Relaxed surfaces of Cs2CdGe4 (F-43m)

Miller indices refer to the conventional cell with roughly a = 9.7 Å. A slab's termination, or an adsorbate's site, needn't be the most stable one. Unless it was free, the lattice is the bulk crystal's, which may come from another functional.

A (110) slab (4 Cd, 8 Cs and 16 Ge atoms), relaxed in r2SCAN with the first 12 atoms held:
28
Lattice="6.8464 0 0 0 9.6823 0 0 0 29.1582" pbc="T T F"
Cs 3.423 0 12.868
Cd 0 2.421 12.868
Ge 2.169 3.954 12.868
Ge 4.678 3.954 12.868
Cs 0 7.262 12.868
Ge 3.423 5.728 14.122
Ge 0 0.887 15.036
Cs 3.423 2.421 16.291
Cs 0 4.841 16.291
Cd 3.423 7.262 16.291
Ge 1.254 8.795 16.291
Ge 5.592 8.795 16.291
Ge 6.249 8.752 8.385
Ge 0.394 1.336 8.529
Cs 3.749 2.388 9.419
Cs 0.239 5.139 9.454
Ge 1.547 8.935 9.644
Cd 4.132 8.083 9.867
Ge 6.591 0.457 10.809
Ge 3.472 5.762 11.531
Ge 6.798 0.921 17.627
Ge 3.678 5.299 18.349
Cd 6.138 3.242 19.291
Ge 1.877 4.094 19.515
Cs 3.184 0.298 19.704
Cs 6.52 7.229 19.74
Ge 3.029 6.177 20.629
Ge 4.021 3.911 20.773

A (331) slab (5 Cd, 10 Cs and 20 Ge atoms), relaxed in r2SCAN with the first 14 atoms held:
35
Lattice="6.8464 0 0 3.4232 14.9215 0 0 0 27.8001" pbc="T T F"
Ge 5.592 11.702 12.039
Ge 8.101 11.702 12.039
Cd 3.423 10.209 12.391
Ge 6.846 3.717 12.633
Cs 6.846 7.853 12.946
Ge 6.846 13.716 12.853
Cs 3.423 5.497 13.502
Ge 1.254 2.278 14.26
Ge 5.592 2.278 14.26
Cd 3.423 0.785 14.612
Ge 3.423 9.214 14.854
Ge 6.846 4.292 15.074
Cs 3.423 13.351 15.167
Cs 6.846 10.995 15.723
Ge 2.922 6.779 8.372
Cs 8.219 10.458 8.508
Ge 4.703 8.498 8.793
Cd 7.141 6.89 9.194
Ge 4.663 6.002 10.078
Ge 6.828 13.233 10.364
Cs 3.399 2.481 10.771
Ge 3.321 7.963 10.799
Cs 3.423 14.625 11.372
Cd 7.109 6.621 16.24
Ge 4.857 7.949 16.477
Ge 2.439 7.869 16.948
Cs 3.592 4.073 17.211
Ge 3.643 10.088 17.245
Ge 6.539 14.241 17.191
Cs 7.186 1.602 18.009
Cd 4.241 12.705 18.54
Ge 8.419 13.389 18.549
Ge 3.854 0.775 19.123
Cs 7.142 9.89 19.502
Ge 6.36 13.571 19.962

A (111) slab (6 Cd, 12 Cs and 24 Ge atoms), relaxed in r2SCAN with the first 18 atoms held:
42
Lattice="6.8464 0 0 0 11.8584 0 0 0 33.1503" pbc="T T F"
Cs 0 0 13.78
Cs 3.423 5.929 13.78
Ge 3.423 1.976 15.039
Ge 0 7.906 15.039
Cs 0 3.953 15.178
Cs 3.423 9.882 15.178
Ge 2.169 1.252 17.087
Ge 4.678 1.252 17.087
Ge 3.423 3.425 17.087
Ge 1.254 7.181 17.087
Ge 5.592 7.181 17.087
Ge 0 9.354 17.087
Cd 0 0 17.973
Cd 3.423 5.929 17.973
Cs 0 3.953 19.37
Cs 3.423 9.882 19.37
Ge 0 0 20.629
Ge 3.423 5.929 20.629
Cs 0 7.898 8.562
Ge 3.423 9.749 9.34
Ge 0 4.034 9.429
Cs 0 0.261 9.657
Cs 3.423 5.652 9.795
Ge 3.423 11.306 11.373
Ge 1.241 3.252 11.537
Ge 5.605 3.252 11.537
Ge 2.185 9.148 11.528
Ge 4.662 9.148 11.528
Ge 0 5.398 11.612
Cd 3.423 1.95 12.255
Cd 0 7.921 12.365
Cs 0 7.942 20.592
Cs 3.423 1.992 20.916
Ge 0 1.453 22.71
Ge 3.423 7.424 22.677
Ge 2.196 5.272 22.776
Ge 4.651 5.272 22.776
Ge 1.232 11.193 22.764
Ge 5.614 11.193 22.764
Cd 3.423 9.954 23.046
Cd 0 3.975 23.074
Cs 0 7.971 24.696

A (311) slab (8 Cd, 16 Cs and 32 Ge atoms), relaxed in r2SCAN with the first 16 atoms held:
56
Lattice="11.8584 0 0 3.9528 13.1099 0 0 0 28.0573" pbc="T T F"
Ge 9.354 0.755 12.302
Ge 11.33 7.31 12.302
Cs 3.953 2.384 13.299
Cs 5.929 8.939 13.299
Ge 7.181 0.1 13.371
Ge 7.906 2.502 13.371
Ge 9.158 6.655 13.371
Ge 9.882 9.057 13.371
Cs 11.858 3.575 14.029
Cs 13.835 10.13 14.029
Ge 3.229 6.177 14.151
Ge 5.205 12.732 14.151
Cd 7.906 4.767 14.758
Cd 9.882 11.322 14.758
Ge 5.401 5.522 15.221
Ge 7.378 12.077 15.221
Cs 2.085 6.538 7.618
Ge 3.857 10.063 8.093
Ge 0.94 2.936 8.391
Ge 3.401 3.26 8.538
Cd 7.854 7.079 8.641
Ge 5.472 8.693 9.321
Cd 4.887 1.64 9.917
Ge 1.911 1.748 10.381
Cs 9.937 4.141 10.363
Ge 2.009 4.186 10.441
Ge 3.599 10.876 10.352
Cs 11.688 10.763 10.482
Ge 3.442 8.49 10.655
Cs 7.473 11.457 10.935
Ge 7.234 1.486 11.119
Ge 9.135 7.974 11.145
Cs 5.808 5.319 11.219
Cd 0.07 0.064 11.777
Cd 13.786 6.461 11.806
Cs 11.82 6.795 16.181
Ge 1.965 0.676 16.344
Ge 3.216 4.853 16.34
Ge 3.899 7.325 16.339
Ge 5.119 11.322 16.275
Cs 5.999 1.838 16.688
Cs 10.07 0.454 16.793
Cs 8.021 8.308 16.752
Ge 11.574 10.278 16.894
Ge 9.222 4.128 17.013
Cd 1.234 3.14 17.242
Cd 14.406 9.528 17.459
Ge 11.149 12.156 18.558
Ge 11.127 3.785 18.86
Cs 5.915 5.335 18.956
Ge 9.457 5.649 18.965
Ge 10.561 9.643 19.07
Cs 7.52 11.907 19.057
Ge 8.751 3.044 19.197
Ge 12.875 10.629 19.379
Cs 12.306 6.984 20.632
